Relaxed structures from a DFT study of an adlayer of Me-amd on Ru(0001)

They can include metastable forms and reference structures, such as a clean host or a free molecule. Learned potentials proposed many of the starting structures, and made any amorphous part.

A slab (C20H45N10Ru64), relaxed in rev-vdW-DF2 with the first 32 atoms held:
139
Lattice="10.8425 0 0 -5.4212 9.3898 0 0 0 25" pbc="T T F"
Ru 0 1.565 6
Ru 2.711 1.565 6
Ru 5.421 1.565 6
Ru 8.132 1.565 6
Ru -1.355 3.912 6
Ru 1.355 3.912 6
Ru 4.066 3.912 6
Ru 6.777 3.912 6
Ru -2.711 6.26 6
Ru 0 6.26 6
Ru 2.711 6.26 6
Ru 5.421 6.26 6
Ru -4.066 8.607 6
Ru -1.355 8.607 6
Ru 1.355 8.607 6
Ru 4.066 8.607 6
Ru 1.355 0.783 8.138
Ru 4.066 0.783 8.138
Ru 6.777 0.783 8.138
Ru 9.487 0.783 8.138
Ru 0 3.13 8.138
Ru 2.711 3.13 8.138
Ru 5.421 3.13 8.138
Ru 8.132 3.13 8.138
Ru -1.355 5.477 8.138
Ru 1.355 5.477 8.138
Ru 4.066 5.477 8.138
Ru 6.777 5.477 8.138
Ru -2.711 7.825 8.138
Ru 0 7.825 8.138
Ru 2.711 7.825 8.138
Ru 5.421 7.825 8.138
Ru 5.417 6.249 10.245
Ru 4.072 8.599 10.239
Ru 0.021 1.582 10.262
Ru 2.741 1.551 10.289
Ru 5.406 1.566 10.315
Ru 8.125 1.565 10.259
Ru -1.322 3.899 10.289
Ru 1.351 3.914 10.287
Ru 4.085 3.899 10.277
Ru 6.773 3.884 10.266
Ru -2.704 6.26 10.265
Ru 0.002 6.252 10.271
Ru 2.702 6.261 10.252
Ru -4.056 8.616 10.279
Ru -1.358 8.607 10.31
Ru 1.337 8.612 10.254
Ru 1.389 0.8 12.299
Ru 6.783 0.808 12.305
Ru 9.505 0.796 12.264
Ru 2.738 3.141 12.309
Ru 8.111 3.108 12.289
Ru 6.768 5.433 12.264
Ru -1.421 5.479 12.348
Ru 1.342 5.468 12.307
Ru 4.061 5.548 12.312
Ru 5.394 7.758 12.297
Ru 2.688 7.872 12.303
Ru 0.064 3.095 12.431
Ru -2.767 7.775 12.367
Ru 0.001 7.8 12.364
Ru 4.086 0.702 12.509
Ru 5.443 3.104 12.485
H 10.457 0.23 13.821
H 2.859 3.054 14.177
N 4.644 6.713 14.165
H 9.13 1.512 14.281
H 3.436 4.8 14.335
H 0.732 5.721 14.311
H 6.259 5.363 14.402
N -1.997 5.497 14.362
N -2.993 7.556 14.419
N -0.022 7.672 14.43
N 2.874 8.153 14.355
H 6.904 0.302 14.505
C 10.144 1.102 14.512
H 1.773 0.13 14.62
N 0.275 2.148 14.616
N 4.973 3.29 14.559
H 8.678 3.436 14.553
N 4.246 0.289 14.674
C 3.625 3.76 14.662
H 7.235 2.216 14.912
H -0.572 4.085 14.86
H 5.961 8.315 14.899
C -1.625 4.28 15.026
C 5.552 5.963 15
C 3.783 7.432 14.956
C -2.561 6.477 15.067
C 0.564 6.52 15.073
C -3.826 8.534 15.069
C 2.174 9.122 15.148
H 2.769 1.668 15.201
C -0.577 8.611 15.201
H 10.062 0.548 15.461
H 8.285 0.427 15.632
H 1.403 4.314 15.584
H 1.534 6.706 15.555
C 3.546 1.087 15.683
H 3.313 3.715 15.71
H 5.013 5.286 15.657
H 6.092 6.628 15.664
C 5.578 3.199 15.785
H -0.099 6.061 15.815
C 6.83 2.425 15.905
C 0.581 2.348 15.96
H 1.594 8.666 15.951
H -1.836 4.248 16.102
H -3.682 8.631 16.152
H 4.199 1.75 16.252
H 3.033 0.472 16.427
H 6.592 1.478 16.413
C 1.156 3.657 16.417
H 7.579 2.921 16.534
C 3.906 7.406 16.464
C -2.745 6.274 16.564
C -0.485 8.502 16.719
H 7.448 5.407 16.757
H 3.994 6.374 16.836
H 4.797 7.962 16.803
N 0.291 1.431 16.85
N 5.004 3.709 16.86
H 3.041 7.872 16.945
H 2.045 3.51 17.05
H 0.172 7.692 17.048
H 5.314 0.053 17.145
H 0.408 4.16 17.055
H -1.785 6.081 17.064
H -3.207 7.136 17.053
H -1.465 8.342 17.183
C 0.598 1.671 18.241
C 5.584 3.439 18.156
H 6.624 3.813 18.27
H 1.683 1.812 18.429
H 5.617 2.357 18.404
H 0.088 2.564 18.658
H 0.273 0.805 18.837
H 4.977 3.932 18.93

A slab (C24H54N12Ru64), relaxed in rev-vdW-DF2 with the first 32 atoms held:
154
Lattice="10.8425 0 0 -5.4212 9.3898 0 0 0 25" pbc="T T F"
Ru 0 1.565 6
Ru 2.711 1.565 6
Ru 5.421 1.565 6
Ru 8.132 1.565 6
Ru -1.355 3.912 6
Ru 1.355 3.912 6
Ru 4.066 3.912 6
Ru 6.777 3.912 6
Ru -2.711 6.26 6
Ru 0 6.26 6
Ru 2.711 6.26 6
Ru 5.421 6.26 6
Ru -4.066 8.607 6
Ru -1.355 8.607 6
Ru 1.355 8.607 6
Ru 4.066 8.607 6
Ru 1.355 0.783 8.138
Ru 4.066 0.783 8.138
Ru 6.777 0.783 8.138
Ru 9.487 0.783 8.138
Ru 0 3.13 8.138
Ru 2.711 3.13 8.138
Ru 5.421 3.13 8.138
Ru 8.132 3.13 8.138
Ru -1.355 5.477 8.138
Ru 1.355 5.477 8.138
Ru 4.066 5.477 8.138
Ru 6.777 5.477 8.138
Ru -2.711 7.825 8.138
Ru 0 7.825 8.138
Ru 2.711 7.825 8.138
Ru 5.421 7.825 8.138
Ru -0.017 1.558 10.271
Ru 2.707 1.567 10.261
Ru 5.431 1.59 10.263
Ru 8.141 1.562 10.269
Ru -1.331 3.883 10.262
Ru 1.325 3.919 10.271
Ru 4.103 3.907 10.273
Ru 6.763 3.915 10.289
Ru 2.7 6.248 10.275
Ru -2.71 6.287 10.282
Ru 0.01 6.254 10.268
Ru 5.425 6.253 10.275
Ru -4.032 8.597 10.275
Ru -1.364 8.595 10.272
Ru 1.385 8.578 10.261
Ru 4.045 8.61 10.273
Ru 1.364 0.783 12.28
Ru 4.055 0.81 12.273
Ru 6.795 0.757 12.271
Ru 8.129 3.128 12.289
Ru 2.679 3.168 12.268
Ru -1.33 5.459 12.274
Ru 4.098 5.47 12.295
Ru 6.786 5.509 12.332
Ru 0.009 7.819 12.283
Ru 5.408 7.846 12.28
Ru 9.43 0.775 12.437
Ru -0.022 3.048 12.441
Ru 1.301 5.472 12.443
Ru 2.698 7.743 12.435
Ru 5.429 3.115 12.495
Ru -2.673 7.869 12.493
H 3.309 1.509 13.819
H -3.057 5.637 13.9
H 2.132 3.171 14.085
H 4.835 7.844 14.077
H 6.882 0.337 14.173
H 8.474 3.62 14.211
H 3.501 4.437 14.188
H -1.172 5.023 14.19
H 0.326 8.257 14.212
H -4.63 9.107 14.151
H 4.82 0.482 14.304
N 9.643 0.431 14.477
C 4.26 1.413 14.49
N 5.07 2.583 14.535
N -0.317 3.123 14.511
N 1.506 5.136 14.495
N 2.391 7.839 14.498
H 1.585 1.364 14.645
C 2.509 4.134 14.587
H 6.224 6.355 14.631
C 1.284 8.698 14.632
C 5.219 8.816 14.563
H 7.576 2.037 14.74
C -1.4 4.009 14.653
H 4.317 6.084 14.655
C -3.525 6.335 14.69
N -2.836 7.596 14.698
H -0.579 6.739 14.787
H 6.809 4.177 15.22
H 3.734 1.274 15.434
H 2.691 3.801 15.621
H -3.279 5.784 15.605
H 5.434 8.484 15.594
C 9.076 0.791 15.689
C 1.306 1.641 15.67
C 7.941 1.735 15.726
C 0.204 2.627 15.7
H -1.632 4.225 15.711
C 0.943 5.489 15.71
C 4.016 6.374 15.675
C 2.903 7.349 15.69
H 1.057 8.916 15.693
C 5.168 3.06 15.839
C -0.196 6.429 15.762
C -2.857 8.03 16.033
H -0.907 9.002 16.043
C 6.203 4.075 16.116
H 0.98 0.743 16.212
H 2.184 2.038 16.199
H 3.683 5.48 16.22
H 4.893 6.78 16.206
H 7.105 1.311 16.301
H 8.285 2.608 16.291
H -1.023 5.998 16.345
H 0.15 7.297 16.331
H 5.777 5.04 16.402
C -1.763 8.821 16.683
N 9.564 0.348 16.814
N 4.407 2.576 16.781
N -0.267 3.018 16.849
N 1.438 5.04 16.832
N -3.809 7.558 16.8
N 2.412 7.728 16.834
H 6.833 3.765 16.962
H 3.31 0.393 17.087
H -1.408 8.243 17.552
C 8.893 0.778 18.031
C 0.432 2.539 18.032
C 3.102 7.264 18.027
H 7.854 0.408 18.081
H 0.468 1.438 18.08
H 8.853 1.876 18.121
H 1.472 2.906 18.057
C 4.589 3.052 18.135
H -0.267 5.066 18.105
C 0.767 5.452 18.055
H 3.158 6.165 18.083
H 4.133 7.651 18.061
H 4.455 4.148 18.231
H 0.71 6.549 18.153
C -3.782 7.811 18.223
H 5.593 2.81 18.537
H -3.792 8.89 18.472
H -2.889 7.377 18.717
H 6.174 7.355 18.686
H 3.846 2.571 18.789
H 9.435 0.388 18.903
H -0.083 2.9 18.933
H 1.318 5.064 18.922
H 2.569 7.621 18.92

A slab (C24H54N12Ru64), relaxed in rev-vdW-DF2 with the first 32 atoms held:
154
Lattice="10.8425 0 0 -5.4212 9.3898 0 0 0 25" pbc="T T F"
Ru 0 1.565 6
Ru 2.711 1.565 6
Ru 5.421 1.565 6
Ru 8.132 1.565 6
Ru -1.355 3.912 6
Ru 1.355 3.912 6
Ru 4.066 3.912 6
Ru 6.777 3.912 6
Ru -2.711 6.26 6
Ru 0 6.26 6
Ru 2.711 6.26 6
Ru 5.421 6.26 6
Ru -4.066 8.607 6
Ru -1.355 8.607 6
Ru 1.355 8.607 6
Ru 4.066 8.607 6
Ru 1.355 0.783 8.138
Ru 4.066 0.783 8.138
Ru 6.777 0.783 8.138
Ru 9.487 0.783 8.138
Ru 0 3.13 8.138
Ru 2.711 3.13 8.138
Ru 5.421 3.13 8.138
Ru 8.132 3.13 8.138
Ru -1.355 5.477 8.138
Ru 1.355 5.477 8.138
Ru 4.066 5.477 8.138
Ru 6.777 5.477 8.138
Ru -2.711 7.825 8.138
Ru 0 7.825 8.138
Ru 2.711 7.825 8.138
Ru 5.421 7.825 8.138
Ru -0.015 1.554 10.274
Ru 2.713 1.562 10.267
Ru 5.427 1.591 10.274
Ru 8.141 1.56 10.268
Ru -1.33 3.884 10.262
Ru 1.327 3.918 10.27
Ru 4.105 3.906 10.274
Ru 6.767 3.908 10.284
Ru 2.696 6.249 10.274
Ru -2.705 6.286 10.274
Ru 0.009 6.255 10.268
Ru 5.424 6.257 10.267
Ru -4.027 8.601 10.274
Ru -1.365 8.603 10.284
Ru 1.381 8.579 10.262
Ru 4.037 8.613 10.27
Ru 1.374 0.782 12.285
Ru 4.06 0.821 12.306
Ru 6.799 0.759 12.275
Ru 8.136 3.124 12.288
Ru 2.684 3.169 12.268
Ru -1.333 5.454 12.275
Ru 4.085 5.477 12.285
Ru 6.771 5.516 12.305
Ru 0.004 7.819 12.289
Ru 5.394 7.864 12.269
Ru 9.427 0.769 12.443
Ru -0.026 3.041 12.433
Ru 1.295 5.464 12.442
Ru 2.685 7.736 12.433
Ru 5.456 3.139 12.495
Ru -2.676 7.834 12.496
H 3.392 1.643 13.899
H 6.103 6.339 13.898
H 2.048 3.117 14.065
H 4.759 7.812 14.065
H 6.911 0.293 14.194
H 4.935 0.627 14.213
H 8.459 3.553 14.223
H 3.472 4.327 14.165
H -1.221 4.988 14.194
H 7.645 5.321 14.213
H 0.328 8.248 14.224
H -4.66 9.021 14.165
N 9.632 0.398 14.485
C 4.356 1.525 14.524
N -0.324 3.096 14.501
N 1.5 5.093 14.485
C 7.066 6.219 14.523
N 2.386 7.791 14.501
H 1.578 1.297 14.603
N 5.163 2.697 14.632
C 2.471 4.058 14.568
H 4.289 5.992 14.604
N -2.969 7.392 14.632
C 5.182 8.753 14.568
C -1.418 3.969 14.657
C 1.292 8.664 14.657
H 7.562 2.009 14.782
H -0.57 6.704 14.781
H 3.898 1.286 15.483
H 6.607 5.981 15.482
C 1.295 1.577 15.631
H 2.659 3.714 15.598
C 4.006 6.272 15.632
H 5.369 8.408 15.598
C 9.069 0.744 15.701
C 0.198 2.574 15.677
H -1.645 4.178 15.719
H 7.048 4.173 15.748
C 0.937 5.439 15.701
C 2.909 7.269 15.677
H -1.085 8.868 15.748
H 1.065 8.873 15.719
C 7.94 1.693 15.758
C -0.192 6.388 15.757
C 5.192 3.116 15.969
C -2.941 7.81 15.969
H 0.962 0.679 16.169
H 2.182 1.965 16.155
H 3.672 5.374 16.169
H 4.892 6.66 16.156
H 7.108 1.265 16.336
H 8.295 2.554 16.331
H -1.025 5.96 16.335
H 0.163 7.25 16.331
C 6.276 3.998 16.487
C -1.857 8.693 16.488
N 9.559 0.281 16.819
N 4.305 2.649 16.808
N -0.264 2.95 16.833
N 1.427 4.976 16.819
N -3.827 7.341 16.808
N 2.446 7.645 16.833
H 3.175 0.26 16.863
H 5.887 4.955 16.862
H 6.738 3.511 17.359
H -1.394 8.206 17.36
C 8.897 0.693 18.046
C 0.438 2.464 18.01
H 1.475 2.838 18.033
C 0.765 5.388 18.046
C 3.148 7.159 18.011
H 4.185 7.533 18.033
H 7.859 0.32 18.099
H 0.479 1.363 18.052
H -0.273 5.015 18.099
H 3.189 6.058 18.052
H 8.857 1.79 18.152
C 4.399 2.98 18.21
H 0.725 6.486 18.152
C -3.732 7.671 18.211
H 4.342 4.07 18.403
H -3.79 8.76 18.405
H 3.565 2.506 18.749
H 5.34 2.619 18.672
H 6.277 7.196 18.75
H -2.791 7.309 18.672
H 9.448 0.292 18.908
H -0.076 2.817 18.915
H 1.315 4.987 18.908
H 2.634 7.512 18.915
